Relaxed structures: Ag3In with Cu on 5 of 15 Ag sites

The cell and atoms relaxed within their starting symmetry. The learned potential PET-MAD chose the sites of any additives.

The crystal (Ag10Cu5In5), relaxed in r2SCAN:
{"group": "C2/m", "cell": {"a": 16.145, "b": 5.928, "c": 7.149, "beta": 99.83}, "sites": [["Ag", "4e", 0.25, 0.25, 0], ["Ag", "4i", 0.08, 0, 0.9351], ["Ag", "4i", 0.1976, 0.5, 0.314], ["Ag", "8j", 0.1461, 0.2557, 0.6296], ["Cu", "2d", 0, 0.5, 0.5], ["Cu", "8j", 0.05, 0.273, 0.2426], ["In", "2c", 0, 0, 0.5], ["In", "4i", 0.0881, 0.5, 0.933], ["In", "4i", 0.1897, 0, 0.3071]]}
